Relaxed structures: RhCu3Al6

Films of RhCu3Al6 with (11-20) faces were cut to different thicknesses. Each has the bulk's composition, and bare surfaces. The in-plane lattice was held at the bulk's, and all atoms relaxed.

The (11-20) surface of RhCu3Al6 (P3m1), 4.1 Å film, relaxed in r2SCAN:
20
Lattice="9.965 0 0 0 7.1709 0 0 0 15.0668" pbc="T T F"
Al 4.255 5.972 6.417
Cu 3.571 1.235 6.509
Cu 8.479 1.209 6.508
Cu 4.991 3.537 6.5
Al 2.535 3.569 6.542
Al 9.291 5.95 6.465
Al 6.009 1.204 6.579
Rh 0.008 3.552 6.571
Al 7.471 3.553 6.554
Al 1.074 1.291 6.681
Al 1.074 4.877 8.386
Al 6.009 4.79 8.487
Rh 0.008 7.138 8.495
Al 7.471 7.138 8.512
Al 2.535 7.155 8.525
Al 4.255 2.386 8.65
Al 9.291 2.365 8.602
Cu 3.571 4.821 8.558
Cu 8.479 4.794 8.559
Cu 4.991 7.122 8.567

The (11-20) surface of RhCu3Al6 (P3m1), 4.1 Å film, relaxed in PBEsol:
20
Lattice="9.9479 0 0 0 7.159 0 0 0 15.0668" pbc="T T F"
Al 9.276 5.935 6.436
Al 4.245 5.962 6.402
Cu 3.57 1.24 6.512
Cu 8.474 1.214 6.514
Cu 4.976 3.526 6.507
Al 2.523 3.571 6.533
Al 7.454 3.552 6.539
Al 6.006 1.198 6.57
Rh 0.001 3.54 6.594
Al 1.077 1.284 6.66
Al 1.077 4.864 8.407
Al 6.006 4.777 8.497
Rh 0.001 7.119 8.473
Al 7.454 7.132 8.528
Al 2.523 7.15 8.534
Al 9.276 2.355 8.631
Cu 3.57 4.82 8.554
Cu 8.474 4.793 8.553
Cu 4.976 7.106 8.56
Al 4.245 2.383 8.665

The (11-20) surface of RhCu3Al6 (P3m1), 6.2 Å film, relaxed in r2SCAN:
30
Lattice="9.965 0 0 0 7.1709 0 0 0 17.1336" pbc="T T F"
Al 4.276 5.975 6.419
Cu 3.565 1.199 6.547
Al 6.01 1.234 6.547
Al 7.474 3.543 6.529
Al 2.49 3.585 6.497
Al 9.424 5.96 6.451
Cu 8.483 1.195 6.572
Al 1.066 1.281 6.607
Cu 4.965 3.57 6.56
Rh 9.958 3.577 6.562
Al 7.458 0.002 8.567
Al 4.205 2.388 8.567
Al 9.36 2.414 8.567
Al 1.04 4.739 8.567
Cu 3.546 4.822 8.567
Al 6.005 4.767 8.567
Cu 8.44 4.817 8.567
Rh 0.01 7.135 8.567
Al 2.497 7.125 8.567
Cu 4.997 7.118 8.567
Al 1.066 1.281 10.527
Cu 3.565 1.199 10.587
Al 6.01 1.234 10.587
Cu 8.483 1.195 10.562
Al 7.474 3.543 10.604
Al 2.49 3.585 10.637
Cu 4.965 3.57 10.574
Rh 9.958 3.577 10.572
Al 4.276 5.975 10.714
Al 9.424 5.96 10.682

The (11-20) surface of RhCu3Al6 (P3m1), 6.2 Å film, relaxed in PBEsol:
30
Lattice="9.9479 0 0 0 7.159 0 0 0 17.1336" pbc="T T F"
Al 4.269 5.964 6.408
Al 9.405 5.952 6.44
Cu 3.561 1.2 6.543
Al 7.459 3.545 6.528
Al 2.483 3.593 6.486
Al 6.006 1.226 6.552
Cu 8.476 1.194 6.568
Al 1.069 1.28 6.613
Cu 4.954 3.558 6.558
Rh 9.939 3.569 6.567
Al 7.444 0.003 8.567
Al 4.182 2.384 8.567
Al 9.324 2.404 8.567
Al 1.044 4.722 8.567
Cu 3.551 4.817 8.567
Al 6.001 4.751 8.567
Cu 8.437 4.813 8.567
Rh 0.006 7.117 8.567
Al 2.491 7.109 8.567
Cu 4.98 7.1 8.567
Al 1.069 1.28 10.521
Cu 3.561 1.2 10.59
Al 6.006 1.226 10.581
Cu 8.476 1.194 10.565
Al 7.459 3.545 10.606
Al 2.483 3.593 10.648
Cu 4.954 3.558 10.576
Rh 9.939 3.569 10.567
Al 4.269 5.964 10.725
Al 9.405 5.952 10.694

The (11-20) surface of RhCu3Al6 (P3m1), 8.3 Å film, relaxed in r2SCAN:
40
Lattice="9.965 0 0 0 7.1709 0 0 0 19.2004" pbc="T T F"
Al 4.276 5.983 6.426
Cu 3.567 1.199 6.534
Al 6.006 1.21 6.526
Al 7.483 3.535 6.503
Al 2.496 3.614 6.465
Cu 4.972 3.576 6.549
Al 9.384 5.933 6.469
Cu 8.488 1.198 6.562
Al 1.074 1.296 6.575
Rh 9.958 3.567 6.558
Al 7.454 0 8.534
Al 4.221 2.386 8.54
Al 1.048 4.755 8.527
Al 6.011 4.78 8.523
Al 2.487 7.15 8.523
Al 9.429 2.408 8.583
Cu 3.543 4.807 8.606
Cu 8.442 4.789 8.611
Cu 4.995 7.143 8.628
Rh 0.001 7.162 8.56
Cu 3.543 1.221 10.595
Cu 8.442 1.203 10.589
Rh 0.001 3.576 10.641
Cu 4.995 3.557 10.572
Al 9.429 5.994 10.618
Al 1.048 1.169 10.673
Al 6.011 1.195 10.678
Al 2.487 3.564 10.677
Al 7.454 3.585 10.667
Al 4.221 5.972 10.66
Cu 8.488 4.784 12.638
Al 1.074 4.882 12.625
Rh 9.958 7.153 12.642
Al 2.496 0.029 12.735
Al 9.384 2.347 12.731
Cu 3.567 4.784 12.667
Al 6.006 4.795 12.675
Al 7.483 7.12 12.697
Cu 4.972 7.161 12.651
Al 4.276 2.397 12.775

The (11-20) surface of RhCu3Al6 (P3m1), 8.3 Å film, relaxed in PBEsol:
40
Lattice="9.9479 0 0 0 7.159 0 0 0 19.2004" pbc="T T F"
Al 4.27 5.974 6.419
Cu 3.563 1.202 6.531
Al 6.003 1.202 6.527
Al 7.467 3.532 6.508
Al 2.486 3.617 6.461
Cu 4.96 3.564 6.549
Al 9.367 5.927 6.46
Cu 8.48 1.198 6.565
Al 1.074 1.293 6.578
Rh 9.938 3.562 6.566
Al 7.439 0.004 8.543
Al 4.207 2.382 8.542
Al 1.052 4.742 8.535
Al 6.006 4.77 8.528
Al 2.481 7.138 8.526
Al 9.399 2.399 8.586
Cu 3.545 4.8 8.603
Cu 8.438 4.783 8.606
Cu 4.979 7.128 8.627
Rh 9.946 7.145 8.559
Cu 3.545 1.221 10.598
Cu 8.438 1.204 10.594
Cu 4.979 3.548 10.573
Rh 9.946 3.565 10.641
Al 9.399 5.979 10.614
Al 1.052 1.163 10.665
Al 6.006 1.19 10.673
Al 2.481 3.558 10.674
Al 7.439 3.584 10.658
Al 4.207 5.961 10.659
Cu 8.48 4.777 12.635
Al 1.074 4.873 12.623
Rh 9.938 7.141 12.634
Al 2.486 0.038 12.74
Al 9.367 2.348 12.741
Cu 3.563 4.782 12.67
Al 6.003 4.782 12.673
Cu 4.96 7.144 12.651
Al 7.467 7.112 12.692
Al 4.27 2.394 12.782
